Relaxed point defects in Ba4Nb2O9 (P63/m)

Each is one defect in a periodic cell, named by the atoms that it adds and removes. Nearby atoms may have rearranged, and its site needn't be the most stable one. Unless it was free, the lattice is the bulk crystal's, which may come from another functional.

One O vacancy (Ba24Nb12O53), relaxed in r2SCAN:
89
Lattice="-9.1339 -5.2735 0 9.1339 -5.2735 0 0 0 16.5472" pbc="T T T"
Ba -3.062 -5.314 0.031
Ba 3.076 -5.326 0.009
Ba 0.033 -0.022 0.02
O -2.547 -7.187 1.783
O 3.468 -7.152 1.836
O 1.252 -4.716 1.801
O 7.348 -4.718 1.812
O -1.619 -4.042 1.801
O 4.513 -3.99 1.766
O 0.381 -1.94 1.768
O 1.481 -9.525 2.01
O -4.841 -4.855 2.005
Ba 0.082 -7.097 2.249
Ba 3.014 -1.863 2.179
Ba -3.026 -1.78 2.233
Nb -3.005 -8.803 2.631
Nb 0.002 -3.57 2.631
Nb -6.031 -3.556 2.701
O -1.531 -8.288 4.137
O -4.194 -7.808 4.137
O 1.882 -7.728 4.137
Ba -2.995 -5.316 4.137
Ba 3.09 -5.317 4.137
O -0.24 -5.093 4.137
O 5.856 -5.066 4.137
O -4.516 -2.951 4.137
O 1.491 -2.991 4.137
O -1.167 -2.563 4.137
Ba -0.077 -0.065 4.137
Nb -3.005 -8.803 5.643
Nb -6.031 -3.556 5.572
Nb 0.002 -3.57 5.643
Ba 0.082 -7.097 6.024
Ba -3.026 -1.78 6.041
Ba 3.014 -1.863 6.095
O 1.481 -9.525 6.264
O -4.841 -4.855 6.269
O 3.468 -7.152 6.437
O -2.547 -7.187 6.49
O 1.252 -4.716 6.473
O 7.348 -4.718 6.461
O -1.619 -4.042 6.473
O 4.513 -3.99 6.508
O 0.381 -1.94 6.506
Ba -3.062 -5.314 8.243
Ba 3.076 -5.326 8.265
Ba 0.033 -0.022 8.254
O -0.389 -8.707 10.071
O -4.447 -6.602 10.071
O 1.634 -6.594 10.07
O -7.28 -5.879 10.064
O -1.218 -5.896 10.065
O 4.887 -5.886 10.086
O -3.437 -3.427 10.061
O 2.644 -3.429 10.066
O -1.399 -1.32 10.064
Ba 0.011 -3.554 10.496
Ba -6.072 -3.54 10.531
Ba 6.107 -3.548 10.504
Nb 0.007 -7.061 10.903
Nb -3.022 -1.79 10.905
Nb 3.058 -1.791 10.905
O 1.195 -8.078 12.41
O -1.458 -7.579 12.41
O 4.636 -7.58 12.41
O -5.78 -5.53 12.41
O 0.298 -5.532 12.41
O 6.407 -5.536 12.41
Ba -3.028 -5.309 12.41
Ba 3.059 -5.303 12.41
O -1.85 -2.81 12.41
O 4.236 -2.81 12.41
O 1.587 -2.297 12.41
Ba 0.015 -0.03 12.41
Nb 0.007 -7.061 13.917
Nb -3.022 -1.79 13.916
Nb 3.058 -1.791 13.916
Ba 0.011 -3.554 14.325
Ba -6.072 -3.54 14.29
Ba 6.107 -3.548 14.317
O -0.389 -8.707 14.75
O -4.447 -6.602 14.749
O 4.887 -5.886 14.735
O 1.634 -6.594 14.751
O -7.28 -5.879 14.756
O -1.218 -5.896 14.756
O -3.437 -3.427 14.76
O 2.644 -3.429 14.755
O -1.399 -1.32 14.757
